Relaxed point defects in GdRb7O5 (P1)

Each is one defect in a periodic cell, named by the atoms that it adds and removes. Nearby atoms may have rearranged, and its site needn't be the most stable one. Unless it was free, the lattice is the bulk crystal's, which may come from another functional.

One interstitial O atom (GdO6Rb7, net moment 7 μB), relaxed in r2SCAN with the lattice free:
14
Lattice="1.0349 6.8053 0.0242 3.4863 1.8765 5.848 5.1347 -2.3259 -5.108" pbc="T T T"
Rb 5.889 -0.398 -2.968
Rb 4.317 3.627 -2.028
O 6.901 4.612 -0.777
Rb 3.261 0.712 -0.374
O 0.585 0.004 0.126
Rb 6.638 0.55 0.634
O 4.005 3.193 0.703
Gd 5.922 4.164 1.132
Rb 2.73 5.309 2.151
O 5.457 6.013 2.182
O 7.113 2.941 2.52
Rb 4.361 1.774 3.104
Rb 4.344 5.906 5.102
O 4.111 3.249 5.36
